Relaxed surfaces of Sc2Zn3Ru (P63/mmc)

Miller indices refer to the conventional cell with roughly a = 5.1 Å, c = 8.7 Å. A slab's termination, or an adsorbate's site, needn't be the most stable one. Unless it was free, the lattice is the bulk crystal's, which may come from another functional.

A (10-10) slab (6 Ru, 12 Sc and 18 Zn atoms), relaxed in r2SCAN:
36
Lattice="5.055 0 0 0 8.7765 0 0 0 26.5771" pbc="T T F"
Zn 2.528 6.582 7.434
Sc 0 4.826 7.593
Sc 0 8.339 7.593
Zn 1.259 2.194 8.179
Zn 3.796 2.194 8.179
Ru 2.528 0.002 8.919
Ru 2.528 4.386 8.919
Zn 1.253 6.582 9.635
Zn 3.802 6.582 9.635
Sc 0 0.47 10.405
Zn 2.528 2.194 10.383
Sc 0 3.918 10.405
Sc 2.528 4.868 11.819
Zn 0 6.582 11.831
Sc 2.528 8.297 11.819
Zn 1.266 2.194 12.565
Zn 3.789 2.194 12.565
Ru 0 0 13.289
Ru 0 4.388 13.289
Zn 1.266 6.582 14.012
Zn 3.789 6.582 14.012
Zn 0 2.194 14.746
Sc 2.528 0.48 14.758
Sc 2.528 3.908 14.758
Sc 0 4.858 16.172
Zn 2.528 6.582 16.194
Sc 0 8.307 16.172
Zn 1.253 2.194 16.942
Zn 3.802 2.194 16.942
Ru 2.528 4.39 17.658
Ru 2.528 8.774 17.658
Zn 1.259 6.582 18.398
Zn 3.796 6.582 18.398
Sc 0 0.437 18.984
Sc 0 3.951 18.984
Zn 2.528 2.194 19.143

A (21-30) slab (14 Ru, 28 Sc and 42 Zn atoms), relaxed in r2SCAN:
84
Lattice="8.7765 0 0 0 13.3744 0 0 0 27.5884" pbc="T T F"
Zn 6.582 10.273 7.593
Zn 2.194 8.804 7.819
Sc 4.804 12.457 8.516
Sc 8.36 12.457 8.516
Zn 2.194 11.15 8.667
Ru 4.393 9.731 8.991
Ru 8.772 9.731 8.991
Zn 6.582 8.243 9.082
Zn 6.582 1.428 9.176
Sc 0.435 6.972 9.353
Sc 3.953 6.972 9.353
Zn 2.194 0.054 9.5
Sc 4.835 3.671 9.999
Sc 8.33 3.671 9.999
Zn 6.582 10.629 10.073
Zn 2.194 2.4 10.211
Zn 2.194 9.194 10.304
Zn 6.582 6.139 10.436
Ru 0.006 1.028 10.617
Ru 4.382 1.028 10.617
Zn 2.194 4.848 10.632
Zn 6.582 12.956 10.859
Sc 0.463 11.541 11.201
Sc 3.926 11.541 11.201
Sc 4.881 8.691 11.562
Sc 8.283 8.691 11.562
Zn 6.582 1.91 11.748
Zn 2.194 7.149 11.739
Ru 0 5.65 11.844
Ru 4.389 5.65 11.844
Zn 2.194 0.546 12.019
Zn 6.582 4.294 12.393
Zn 6.582 11.054 12.483
Sc 0.484 2.883 12.714
Sc 3.904 2.883 12.714
Zn 2.194 9.542 12.718
Zn 6.582 6.663 13.027
Zn 2.194 5.208 13.319
Sc 4.87 0.09 13.382
Sc 8.295 0.09 13.382
Zn 2.194 11.983 13.603
Ru 0 10.508 13.794
Ru 4.388 10.508 13.794
Zn 6.582 9.034 13.986
Sc 0.482 7.552 14.206
Sc 3.906 7.552 14.206
Zn 6.582 2.434 14.27
Zn 2.194 0.98 14.561
Sc 4.872 4.76 14.875
Sc 8.292 4.76 14.875
Zn 6.582 11.475 14.87
Zn 2.194 9.963 15.105
Zn 2.194 3.349 15.195
Zn 6.582 7.097 15.569
Ru 0 1.992 15.744
Ru 4.388 1.992 15.744
Zn 6.582 0.494 15.85
Zn 2.194 5.733 15.84
Sc 0.493 12.326 16.027
Sc 3.895 12.326 16.027
Sc 4.851 9.476 16.387
Sc 8.314 9.476 16.387
Zn 2.194 8.061 16.729
Zn 6.582 2.794 16.957
Ru 4.394 6.614 16.971
Ru 8.771 6.614 16.971
Zn 2.194 1.503 17.152
Zn 6.582 11.823 17.284
Zn 6.582 5.243 17.378
Zn 2.194 10.388 17.515
Sc 0.446 3.971 17.59
Sc 3.942 3.971 17.59
Zn 6.582 7.588 18.088
Sc 4.824 0.67 18.236
Sc 8.341 0.67 18.236
Zn 2.194 6.215 18.412
Zn 2.194 12.773 18.507
Ru 0.004 11.286 18.597
Ru 4.384 11.286 18.597
Zn 6.582 9.867 18.921
Sc 0.416 8.56 19.073
Sc 3.972 8.56 19.073
Zn 6.582 12.213 19.77
Zn 2.194 10.744 19.996

A (11-20) slab (10 Ru, 20 Sc and 30 Zn atoms), relaxed in r2SCAN:
60
Lattice="8.7556 0 0 0 8.7765 0 0 0 27.5401" pbc="T T F"
Zn 5.073 2.194 7.553
Zn 3.683 6.582 7.553
Sc 7.081 0.433 8.783
Zn 2.898 2.194 8.755
Sc 7.081 3.955 8.783
Sc 1.675 4.821 8.783
Zn 5.858 6.582 8.755
Sc 1.675 8.344 8.783
Ru 4.378 0 8.876
Ru 4.378 4.388 8.876
Zn 0.629 2.194 9.707
Zn 8.126 6.582 9.707
Zn 5.073 2.194 10.104
Zn 3.683 6.582 10.104
Ru 0 0 11.065
Ru 0 4.388 11.065
Zn 7.307 2.194 11.2
Zn 1.448 6.582 11.2
Sc 2.933 0.48 11.308
Sc 2.933 3.909 11.308
Sc 5.822 4.868 11.308
Sc 5.822 8.297 11.308
Zn 0.707 2.194 12.428
Zn 8.048 6.582 12.428
Zn 5.13 2.194 12.548
Zn 3.625 6.582 12.548
Ru 4.378 0 13.77
Sc 7.326 0.493 13.77
Zn 2.872 2.194 13.77
Sc 7.326 3.895 13.77
Ru 4.378 4.388 13.77
Sc 1.429 4.881 13.77
Zn 5.884 6.582 13.77
Sc 1.429 8.283 13.77
Zn 5.13 2.194 14.992
Zn 3.625 6.582 14.992
Zn 0.707 2.194 15.112
Zn 8.048 6.582 15.112
Sc 2.933 0.48 16.232
Sc 2.933 3.909 16.232
Sc 5.822 4.868 16.232
Sc 5.822 8.297 16.232
Zn 7.307 2.194 16.34
Zn 1.448 6.582 16.34
Ru 0 0 16.475
Ru 0 4.388 16.475
Zn 5.073 2.194 17.436
Zn 3.683 6.582 17.436
Zn 0.629 2.194 17.833
Zn 8.126 6.582 17.833
Ru 4.378 0 18.664
Ru 4.378 4.388 18.664
Sc 7.081 0.433 18.757
Zn 2.898 2.194 18.786
Sc 7.081 3.955 18.757
Sc 1.675 4.821 18.757
Zn 5.858 6.582 18.786
Sc 1.675 8.344 18.757
Zn 5.073 2.194 19.987
Zn 3.683 6.582 19.987

A (11-22) slab (10 Ru, 20 Sc and 30 Zn atoms), relaxed in r2SCAN:
60
Lattice="8.7556 0 0 0 10.1282 0 0 0 25.851" pbc="T T F"
Zn 2.928 0.648 7.624
Sc 7.133 2.112 8.416
Sc 6.037 7.239 8.383
Zn 5.118 10.086 8.443
Zn 3.577 4.964 8.523
Zn 8.165 5.013 8.459
Zn 0.743 10.053 8.468
Ru 4.329 2.392 8.831
Sc 2.833 7.983 8.814
Sc 1.501 2.918 8.872
Ru 8.741 7.394 8.87
Zn 5.844 4.457 9.564
Zn 7.314 9.538 9.573
Ru 4.385 6.471 10.431
Sc 2.962 0.901 10.561
Ru 0.017 1.356 10.564
Sc 1.445 5.945 10.552
Zn 8.008 3.825 10.725
Zn 5.143 8.931 10.726
Zn 0.729 8.965 10.801
Zn 3.671 3.912 10.851
Sc 5.788 1.738 11.032
Sc 7.367 6.815 10.979
Zn 1.469 3.181 11.845
Zn 2.921 8.224 11.809
Sc 5.898 4.694 12.622
Sc 7.271 9.736 12.667
Zn 5.087 7.538 12.83
Ru 4.378 0.018 12.925
Zn 8.026 2.496 12.869
Ru 0 5.082 12.925
Zn 3.668 2.626 13.021
Zn 0.73 7.668 12.982
Sc 1.485 0.428 13.184
Sc 2.858 5.47 13.229
Zn 5.834 1.94 14.042
Zn 7.286 6.983 14.006
Sc 2.968 8.427 14.819
Sc 1.389 3.349 14.872
Zn 5.085 6.253 15
Zn 3.613 1.234 15.125
Zn 8.026 1.2 15.05
Zn 0.748 6.34 15.126
Sc 7.31 4.219 15.299
Ru 8.739 8.808 15.287
Sc 5.793 9.263 15.29
Ru 4.371 3.693 15.42
Zn 1.442 0.626 16.278
Zn 2.912 5.707 16.287
Sc 5.922 2.181 17.037
Ru 0.014 2.77 16.981
Sc 7.254 7.247 16.979
Ru 4.427 7.772 17.02
Zn 5.179 5.2 17.328
Zn 3.638 0.079 17.408
Zn 8.013 0.112 17.383
Zn 0.591 5.151 17.392
Sc 1.622 8.052 17.435
Sc 2.718 2.926 17.468
Zn 5.827 9.516 18.227
